Relaxed surfaces of Lu5Si4 (P41212)

Miller indices refer to the conventional cell with roughly a = 7.5 Å, c = 13.7 Å. A slab's termination, or an adsorbate's site, needn't be the most stable one. Unless it was free, the lattice is the bulk crystal's, which may come from another functional.

A (213) slab (80 Lu and 64 Si atoms), relaxed in r2SCAN with the first 60 atoms held:
144
Lattice="16.7321 0 0 -3.3464 16.8777 0 0 0 25.8309" pbc="T T F"
Lu 11.208 9.786 10.956
Si 4.881 10.815 10.961
Lu 8.87 1.463 11.112
Si 8.569 8.912 11.07
Si 5.005 6.676 11.247
Lu 13.51 12.04 11.195
Si 2.549 2.472 11.267
Lu 10.992 4.354 11.339
Lu -0.694 7.273 11.328
Si 5.332 13.323 11.329
Si 1.688 15.162 11.31
Lu 10.639 16.327 11.285
Si 6.195 0.582 11.394
Lu -0.934 14.363 11.439
Lu -0.125 3.884 11.576
Lu 7.91 11.679 11.579
Lu 2.836 8.808 11.656
Si 13.884 9.259 11.715
Lu 0.51 0.507 11.842
Lu 5.475 3.41 11.809
Si 10.357 7.199 11.777
Si 11.51 1.098 11.914
Si 14.022 5.217 11.955
Lu 7.627 6.32 11.973
Lu -0.445 10.722 12.307
Lu 13.83 2.434 12.512
Si 9.403 14.058 12.499
Si 10.837 11.923 12.636
Si 8.505 3.749 12.817
Lu 6.094 9.032 12.831
Lu 4.056 15.281 12.767
Si 1.361 6.121 13
Si 6.375 16.799 13.346
Lu 4.04 0.372 13.406
Lu 12.676 7.309 13.397
Lu 12.433 14.396 13.504
Lu 4.515 11.776 13.646
Si -1.812 12.805 13.651
Lu 2.178 3.453 13.802
Si 1.876 10.903 13.76
Si -1.688 8.667 13.937
Lu 6.818 14.031 13.885
Si 15.074 0.275 14
Lu 7.292 1.44 13.975
Si 12.588 4.462 13.957
Lu 4.299 6.345 14.029
Lu 9.346 9.264 14.018
Si -1.361 15.314 14.019
Si -0.498 2.573 14.084
Lu 9.105 16.354 14.129
Lu 9.914 5.874 14.266
Lu 12.875 10.799 14.346
Lu 1.217 13.669 14.27
Si 7.191 11.25 14.405
Lu 10.55 2.498 14.532
Lu 15.515 5.401 14.5
Si 3.664 9.19 14.467
Si 4.817 3.088 14.604
Si 7.329 7.208 14.645
Lu 0.934 8.31 14.663
Si 14.945 2.01 7.763
Lu 9.305 3.317 8.038
Si 3.217 13.025 8.142
Lu 1.158 7.664 8.246
Si 11.584 8.922 8.27
Lu 9.19 10.6 8.411
Lu 14.058 13.284 8.374
Lu 12.148 16.311 8.354
Si 9.249 0.577 8.541
Si 15.224 6.906 8.501
Lu 3.318 10.262 8.497
Lu 0.831 14.307 8.527
Si 11.551 4.687 8.614
Si 12.116 11.238 8.635
Lu 5.859 12.311 8.686
Si 8.355 13.341 8.699
Lu 6.519 1.834 8.778
Lu 0.919 2.428 8.767
Si 9.483 15.473 8.761
Lu 5.881 5.312 8.924
Lu 9.57 6.919 9.039
Lu 14.624 9.638 9.008
Si -1.838 15.928 8.97
Lu 12.176 1.388 9.06
Lu 14.267 4.282 9.13
Si 3.83 7.474 9.072
Si 3.924 3.122 9.246
Si 0.185 5.339 9.234
Lu 3.952 15.432 9.393
Lu 6.278 8.79 9.496
Si -0.566 12.042 9.722
Lu 3.765 0.395 9.865
Lu 12.766 6.975 9.914
Si 0.775 9.907 9.874
Lu 10.783 13.285 10.018
Si 15.237 1.732 10.149
Si 7.966 4.058 10.311
Lu 2.629 5.34 10.54
Si 13.084 14.815 10.655
Lu 7.379 15.279 10.697
Lu 2.418 12.421 10.916
Lu 9.559 12.653 15.017
Si 2.704 16.088 15.226
Lu 7.129 4.446 15.319
Si 4.137 13.943 15.349
Lu 0.749 0.424 15.393
Si 1.759 5.736 15.447
Si 11.336 8.043 15.668
Lu -0.615 11.059 15.779
Si 3.154 1.943 16.042
Lu 14.055 2.289 16.097
Lu 6.006 9.394 16.144
Lu 5.815 16.409 16.101
Lu -2.223 13.802 16.447
Lu 2.672 11.282 16.521
Si 11.899 12.775 16.483
Si 8.238 14.743 16.469
Si 8.48 2.245 16.597
Lu 12.246 5.296 16.613
Si 11.966 0.338 16.717
Si 9.596 4.424 16.716
Si 5.859 6.619 16.659
Lu 14.111 8.32 16.688
Lu 11.269 15.691 16.683
Lu 0.5 3.384 16.827
Lu 6.242 12.686 16.776
Lu 0.066 16.035 16.758
Lu 5.826 1.423 16.907
Lu 3.862 4.57 16.872
Si 0.627 13.281 17.042
Lu 8.859 7.333 17.095
Lu 3.229 7.881 17.069
Si 8.355 10.684 17.076
Si 13.654 11.183 17.118
Si 14.923 5.035 17.243
Si 0.703 9.157 17.349
Lu 11.076 10.188 17.458
Si 15.943 1.048 17.723
Lu 2.887 14.714 17.708
Lu 0.43 6.492 17.786
Si -2.831 16.038 17.852
Lu 10.852 2.369 18.032
Si 11.576 7.588 18.022
Lu 9.52 12.951 18.174

A (201) slab (60 Lu and 48 Si atoms), relaxed in r2SCAN with the first 46 atoms held:
108
Lattice="7.4828 0 0 0 28.1473 0 0 0 26.2169" pbc="T T F"
Si 7.081 20.675 11.148
Lu 6.422 12.709 11.227
Lu 2.401 21.537 11.205
Si 5.28 22.513 11.244
Si 1.538 17.009 11.288
Lu 6.143 17.986 11.326
Lu 2.68 26.814 11.305
Si 3.34 18.848 11.383
Lu 2.661 13.867 11.549
Si 5.945 9.875 11.64
Si 5.256 15.282 11.554
Si 2.623 6.317 11.784
Si 5.968 2.847 12.006
Lu 1.34 10.733 12.107
Si 4.143 11.503 12.5
Lu 7.452 7.613 12.617
Lu 1.08 4.064 12.727
Lu 0.03 0.5 12.896
Lu 3.775 8.717 12.941
Si 4.859 27.107 12.947
Lu 4.802 5.224 13.044
Lu 7.449 22.841 12.955
Lu 1.061 19.23 13.095
Lu 3.708 1.614 13.183
Lu 0.033 15.737 13.197
Lu 3.772 23.955 13.242
Si 1.118 25.495 13.192
Lu 4.821 20.39 13.411
Lu 3.711 16.841 13.522
Si 0.402 12.952 13.639
Lu 5.082 13.721 14.032
Si 2.227 21.608 14.132
Si 6.365 18.137 14.354
Si 2.203 14.579 14.499
Si 1.515 9.173 14.584
Lu 6.403 10.588 14.589
Si 7.081 5.607 14.755
Lu 2.401 6.469 14.812
Lu 6.422 25.788 14.834
Si 1.538 1.941 14.895
Lu 6.143 2.917 14.933
Si 5.28 7.445 14.851
Lu 2.68 11.746 14.912
Si 3.34 3.779 14.99
Si 5.256 0.214 15.161
Lu 2.661 26.946 15.156
Lu 6.394 27.963 7.598
Si 5.091 2.212 8.052
Lu 2.689 0.783 8.187
Si 6.141 25.148 8.159
Si 2.344 21.559 8.348
Lu 1.343 25.823 8.398
Si 6.141 17.852 8.498
Si 4.213 26.518 8.898
Lu 7.416 22.791 9.247
Lu 3.877 23.728 9.215
Lu 0.014 9.754 9.312
Lu 1.041 19.171 9.277
Lu 4.781 20.238 9.258
Lu 1 6.251 9.389
Lu 7.447 2.797 9.472
Si 4.7 14.025 9.503
Lu 7.288 15.462 9.486
Lu 3.812 16.658 9.462
Si 1.201 12.287 9.638
Lu 3.732 10.943 9.799
Si 0.423 28.063 10.019
Lu 3.784 3.763 10.068
Lu 4.941 7.378 10.106
Lu 5.091 0.667 10.45
Si 2.253 8.5 10.521
Si 6.468 5.147 10.828
Si 2.14 1.531 10.904
Si 1.581 24.292 11.026
Lu 6.465 25.708 11.024
Si 5.898 23.011 15.213
Si 2.599 19.457 15.402
Si 5.926 15.939 15.643
Lu 1.332 23.814 15.711
Lu 7.406 20.688 16.14
Si 4.182 24.592 16.137
Lu 1.007 17.224 16.259
Lu 0.046 13.561 16.426
Si 4.957 12.082 16.476
Si 0.972 10.426 16.634
Lu 3.754 21.757 16.588
Lu 0.071 7.808 16.677
Lu 3.554 9.018 16.664
Lu 4.717 18.308 16.708
Lu 0.113 0.736 16.932
Lu 3.657 1.694 16.928
Lu 1.033 4.228 16.88
Lu 4.781 5.301 16.855
Lu 3.651 14.557 16.875
Si 0.457 26.078 17.272
Si 2.4 6.608 17.639
Si 6.078 2.916 17.803
Lu 5.087 26.796 17.783
Lu 6.365 23.532 18.021
Si 2.379 27.468 18.013
Si 1.422 22.252 18.102
Si 7.025 18.813 18.341
Si 5.398 20.538 18.304
Si 1.341 15.194 18.354
Si 3.086 16.8 18.442
Lu 6.224 16.182 18.64
Lu 2.26 19.574 18.625
Lu 2.675 24.682 18.556

A (112) slab (60 Lu and 48 Si atoms), relaxed in r2SCAN with the first 44 atoms held:
108
Lattice="10.5823 0 0 0 17.2063 0 0 0 28.9396" pbc="T T F"
Lu 0.727 6.19 11.935
Lu 6.065 6.26 11.93
Lu 1.86 13.191 12.118
Lu 3.396 8.023 12.384
Lu 1.895 16.627 12.384
Lu 1.86 2.856 12.649
Lu 6.065 9.787 12.838
Lu 0.727 9.857 12.832
Si 3.432 10.824 12.932
Lu 5.291 3.26 12.975
Lu 8.722 3.675 13.288
Si 10.285 14.721 13.28
Si 4.001 14.816 13.329
Lu 7.195 15.073 13.531
Si 8.704 10.131 13.65
Lu 9.808 0.29 13.984
Si 7.15 12.159 13.973
Lu 4.565 0.302 14.053
Si 7.169 1.162 14.119
Lu 8.679 7.289 14.17
Si 1.291 7.547 14.37
Si 5.588 7.618 14.45
Si 0.297 5.174 14.49
Si 6.582 5.245 14.57
Lu 3.388 5.504 14.769
Si 1.878 11.631 14.821
Lu 9.856 12.491 14.887
Si 1.859 0.634 14.967
Lu 4.517 12.502 14.956
Si 3.413 2.662 15.289
Lu 1.903 14.926 15.408
Si 9.292 15.183 15.611
Lu 3.431 9.118 15.651
Si 4.994 15.278 15.66
Si 8.724 1.968 16.008
Lu 0 9.532 15.964
Lu 6.018 2.936 16.107
Lu 0.774 3.005 16.102
Lu 7.151 9.937 16.29
Lu 8.687 4.769 16.556
Lu 7.186 13.372 16.556
Lu 7.151 16.808 16.822
Lu 0.774 6.533 17.01
Lu 6.018 6.603 17.005
Lu 0.118 16.129 7.506
Si 8.944 14.141 8
Lu 7.338 2.454 8.107
Lu 7.372 16.407 8.28
Si 5.203 0.909 8.728
Lu 0.765 12.978 8.672
Lu 6.36 13.107 8.748
Si 9.499 0.958 9.032
Lu 1.96 1.118 9.532
Lu 3.263 6.835 9.456
Si 3.497 13.369 9.497
Si 1.864 15.373 9.681
Lu 4.596 3.421 9.85
Si 2.01 4.319 9.941
Lu 9.931 3.649 10.003
Lu 3.345 10.578 10.128
Si 6.511 10.738 10.199
Si 5.485 8.49 10.291
Si 0.381 10.852 10.303
Si 1.256 8.542 10.355
Lu 4.538 15.864 10.499
Si 7.207 3.853 10.725
Lu 8.719 8.738 10.744
Si 7.12 14.966 10.744
Lu 9.806 15.63 10.662
Lu 7.261 0.995 11.234
Si 8.688 5.876 11.296
Lu 8.705 12.252 11.422
Si 3.988 1.25 11.537
Si 10.349 1.288 11.487
Si 3.439 5.199 11.839
Lu 5.325 12.855 11.759
Si 8.718 7.616 17.111
Lu 0.031 17.186 17.155
Lu 3.428 0.465 17.413
Si 5.025 11.486 17.463
Si 9.38 11.552 17.502
Si 3.405 6.949 17.635
Lu 1.995 11.715 17.73
Lu 3.398 4.099 18.091
Si 1.936 8.877 18.063
Lu 4.492 14.371 18.228
Si 1.831 15.034 18.179
Lu 9.817 14.232 18.33
Si 6.515 4.272 18.577
Si 5.582 1.949 18.731
Si 0.167 4.33 18.662
Lu 8.636 2.245 18.814
Si 1.289 2.053 18.882
Si 7.296 8.515 19.009
Lu 4.557 9.167 19.041
Lu 9.991 9.255 19.173
Si 7.125 14.598 19.198
Lu 7.264 11.661 19.407
Si 8.769 16.678 19.353
Lu 8.506 5.969 19.475
Si 10.235 11.915 19.816
Si 4.244 11.912 19.852
Lu 0.861 16.776 20.191
Lu 6.167 16.941 20.25
Lu 3.481 1.566 20.539
Lu 2.024 13.473 20.523
Si 3.571 15.974 20.786
Lu 5.372 13.917 21.37

A (312) slab (100 Lu and 80 Si atoms), relaxed in r2SCAN with the first 63 atoms held:
180
Lattice="17.2063 0 0 4.1894 19.7608 0 0 0 26.4424" pbc="T T F"
Lu 3.858 16.345 11.172
Lu 11.857 1.129 11.396
Si 1.444 2.251 11.4
Si 12.439 18.019 11.419
Lu 4.136 3.164 11.489
Lu 14.822 12.961 11.486
Si 6.23 17.885 11.481
Lu 6.77 5.677 11.616
Si 9.056 0.685 11.72
Lu 17.537 15.578 11.659
Lu 9.144 17.536 11.755
Lu 9.697 10.264 11.91
Si 11.452 4.048 12.141
Si 3.242 9.948 12.089
Si 19.706 13.962 12.12
Lu 3.435 6.888 12.191
Lu 6.083 9.496 12.346
Si 12.047 12.622 12.266
Si 5.065 0.654 12.413
Lu 17.206 6.682 12.363
Lu 13.771 6.439 12.476
Lu 7.094 2.643 12.68
Lu 18.566 18.87 12.667
Si 9.079 4.681 12.916
Si 4.873 14.392 13.023
Lu 12.252 15.598 12.984
Si 4.202 18.445 12.966
Lu 13.082 10.258 13.2
Si 15.857 11.108 13.225
Si 15.166 15.201 13.183
Lu 14.953 18.149 13.175
Lu 2.373 0.345 13.277
Lu 16.62 1.644 13.313
Si 8.956 15.088 13.278
Lu 13.621 2.942 13.407
Si 11.404 7.968 13.368
Lu 7.182 12.792 13.37
Lu 8.603 7.486 13.63
Si 15.396 8.608 13.635
Si 15.993 4.481 13.715
Si 4.996 4.615 13.653
Lu 18.088 9.521 13.723
Lu 11.568 19.318 13.72
Lu 10.094 2.174 13.893
Lu 3.515 12.034 13.85
Lu 1.7 4.132 13.989
Si 5.802 7.042 13.954
Lu 6.443 16.621 14.144
Si 17.194 16.305 14.323
Si 12.262 0.558 14.354
Si 8.198 10.405 14.375
Lu 17.387 13.245 14.425
Si 8.793 18.978 14.5
Si 1.81 7.011 14.647
Lu 13.952 13.039 14.597
Lu 20.035 15.853 14.58
Lu 10.517 12.796 14.71
Lu 11.123 5.466 14.901
Lu 3.84 9 14.914
Si 5.825 11.038 15.15
Lu 4.808 2.194 15.218
Si 13.964 5.041 15.2
Si 14.636 0.989 15.257
Si 13.963 16.656 7.697
Lu 10.74 13.585 7.856
Si 1.372 0.091 7.96
Si 4.883 11.343 7.975
Lu 14.189 13.891 7.995
Lu 17.613 9.96 8.156
Lu 16.627 16.554 8.23
Si 15.704 7.972 8.289
Lu 7.104 13.354 8.293
Si 10.742 5.767 8.477
Si 2.621 11.722 8.519
Lu 7.98 6.176 8.642
Lu 6.414 17.267 8.581
Si 11.358 1.745 8.678
Si 4.589 2.517 8.732
Lu 1.613 2.762 8.651
Lu 10.144 8.749 8.69
Lu 13.665 0.23 8.79
Lu 13.067 7.367 8.762
Lu 6.972 9.902 8.848
Si 15.546 2.259 8.922
Si 9.166 18.054 8.897
Lu 19.395 14.432 9.004
Si 4.946 14.924 9.038
Si 8.908 15.607 9.031
Lu 4.254 5.369 9.083
Lu 18.098 6.717 9.127
Si 9.389 11.492 9.134
Si 15.657 11.703 9.111
Lu 11.561 16.642 9.163
Lu 14.207 19.116 9.215
Lu 3.58 9.188 9.262
Si 16.575 14.022 9.483
Lu 12.979 3.825 9.633
Lu 12.46 11.229 9.671
Si 6.517 3.575 9.773
Si 18.848 17.492 9.793
Lu 3.281 0.285 9.928
Lu 6.606 0.477 10.047
Si 5.713 7.613 9.975
Si 15.324 6.398 10.078
Lu 17.009 0.079 10.239
Lu 9.437 3.199 10.153
Si 12.434 14.075 10.218
Lu 14.457 16.073 10.54
Lu 4.608 12.461 10.6
Si 16.533 18.102 10.662
Si 8.161 8.089 10.761
Lu 15.533 9.337 10.848
Si 7.479 11.975 10.785
Lu 16.344 3.938 10.932
Si 1.914 4.803 10.902
Si 18.454 8.882 10.93
Si 12.155 8.748 10.966
Lu 18.236 11.809 10.958
Lu 9.782 13.718 11.015
Si 14.662 1.625 11.118
Lu 10.434 6.46 11.131
Lu 6.876 15.094 11.089
Si 7.732 1.764 15.422
Lu 7.507 4.701 15.433
Lu 9.891 16.611 15.421
Si 12.631 17.446 15.373
Si 1.511 1.734 15.518
Lu 13.321 7.988 15.515
Lu 16.266 6.754 15.592
Si 8.172 14.4 15.56
Lu 10.318 9.337 15.743
Lu 21.152 19.166 15.662
Lu 5.336 13.88 15.827
Si 12.698 10.914 15.948
Si 18.844 10.966 15.929
Si 12.163 14.938 15.891
Lu 14.895 15.925 15.973
Lu 15.637 10.446 16.112
Lu 17.525 18.37 16.085
Lu 4.108 5.949 16.16
Si 19.717 13.427 16.229
Lu 16.189 3.224 16.287
Lu 6.746 8.514 16.292
Si 9.716 3.01 16.474
Si 9.074 6.858 16.503
Si 1.307 5.514 16.594
Si 4.92 16.698 16.611
Lu 14.126 19.662 16.564
Lu 12.488 2.372 16.763
Si 15.842 13.306 16.84
Lu 7.902 11.919 16.899
Lu 7.214 19.412 16.919
Lu 10.612 19.354 16.959
Lu 18.719 8.396 17.231
Si 11.319 7.194 17.391
Lu 17.753 15.411 17.387
Si 19.89 17.284 17.362
Si 5.344 3.881 17.533
Lu 4.206 11.178 17.497
Si 10.805 11.553 17.522
Si 4.279 8.373 17.632
Si 0.643 1.227 17.721
Lu 2.561 3.26 17.728
Si 15.15 8.17 17.806
Lu 13.203 13.127 17.76
Lu 13.624 5.658 17.871
Lu 10.159 14.341 17.933
Lu 7.172 15.672 17.878
Si 4.827 1.601 18.029
Si 15.574 17.592 18.015
Lu 15.074 0.491 18.139
Lu 7.566 2.327 18.224
Lu 18.026 12.279 18.224
Lu 12.495 16.849 18.172
Si 9.573 17.099 18.241
Si 12.25 0.019 18.29
Lu 10.092 4.921 18.313
Lu 12.676 9.467 18.324
Lu 3.656 14.756 18.437
Si 6.009 13.212 18.574

A (111) slab (60 Lu and 48 Si atoms), relaxed in r2SCAN with the first 44 atoms held:
108
Lattice="10.5823 0 0 5.2912 14.5625 0 0 0 30.0381" pbc="T T F"
Si 12.461 9.789 11.929
Lu 1.86 0.76 12.363
Lu 8.679 5.443 12.55
Lu 5.291 1.241 12.559
Lu 8.722 1.728 12.74
Si 11.873 5.748 12.667
Si 5.588 5.839 12.723
Lu 7.186 11.955 13.092
Lu 3.431 7.619 13.445
Si 10.88 3.509 13.462
Si 6.582 3.599 13.518
Lu 3.388 3.904 13.635
Lu 10.582 8.106 13.626
Lu 7.151 8.587 13.822
Si 12.461 14.121 14.256
Lu 15.1 13.247 14.376
Lu 9.856 13.278 14.439
Si 4.994 10.386 14.497
Si 9.292 10.491 14.517
Lu 12.486 10.795 14.637
Si 3.413 1.331 14.947
Si 7.15 13.858 15.22
Si 8.724 6.553 15.28
Lu 11.356 5.532 15.487
Lu 6.018 5.598 15.462
Lu 0.774 1.893 15.627
Lu 8.687 3.712 15.557
Lu 6.018 1.827 15.653
Si 8.724 0.872 15.835
Si 12.441 8.13 15.895
Si 3.413 6.094 16.167
Lu 7.195 11.192 16.477
Si 14.583 11.496 16.598
Si 10.285 11.601 16.618
Lu 4.565 8.71 16.675
Lu 9.808 8.741 16.738
Si 7.169 7.867 16.858
Lu 12.443 13.4 17.292
Lu 3.388 3.521 17.479
Lu 5.291 13.881 17.489
Si 6.582 3.826 17.596
Si 10.88 3.916 17.653
Lu 8.722 14.368 17.67
Lu 12.478 10.032 18.022
Si 6.459 7.656 7.805
Si 11.047 7.842 7.832
Lu 3.399 7.416 7.862
Lu 12.477 13.535 8.136
Lu 3.27 3.742 8.168
Si 5.526 5.522 8.471
Si 11.819 5.621 8.472
Lu 5.268 10.099 8.527
Lu 8.755 9.322 8.638
Lu 8.722 5.889 8.836
Lu 12.397 10.322 9.01
Si 10.235 12.135 8.972
Si 1.979 1.418 9.323
Si 14.655 12.494 9.432
Lu 4.529 0.406 9.53
Lu 9.867 0.776 9.531
Lu 7.221 12.727 9.821
Si 7.144 1.13 10.185
Si 8.672 3.307 10.204
Si 3.461 8.519 10.475
Lu 6.048 3.804 10.6
Lu 11.289 3.773 10.596
Lu 6.049 7.484 10.591
Lu 11.292 7.495 10.571
Lu 3.399 5.657 10.737
Si 3.423 2.779 10.882
Si 7.115 10.091 10.906
Si 8.692 8.022 11.269
Lu 12.496 13.135 11.505
Lu 9.856 10.714 11.611
Si 4.984 13.606 11.694
Lu 4.524 10.755 11.775
Si 9.225 13.474 11.784
Lu 8.761 5.731 18.31
Si 5.562 1.557 18.424
Si 1.266 1.677 18.517
Lu 5.331 6.161 18.534
Lu 8.664 1.995 18.573
Lu 12.46 6.669 18.681
Si 7.155 12.227 19.143
Lu 9.783 11.321 19.293
Si 10.306 8.449 19.414
Si 4.082 8.548 19.438
Lu 4.555 11.363 19.46
Lu 7.281 8.747 19.61
Si 13.975 13.929 19.734
Si 3.43 4.683 20.198
Si 12.397 12.009 20.176
Lu 6.061 3.576 20.417
Lu 11.33 3.759 20.48
Lu 6.13 0.042 20.633
Lu 3.388 1.756 20.616
Lu 5.976 14.473 20.648
Si 7.222 6.133 20.746
Si 8.688 4.231 20.844
Si 8.695 13.511 20.872
Lu 12.537 9.203 21.224
Si 4.917 9.546 21.542
Si 12.546 6.113 21.582
Lu 9.846 6.71 21.605
Si 9.553 9.56 21.618
Lu 4.665 6.819 21.691
Lu 7.273 11.203 21.806
Lu 10.504 12.039 22.42
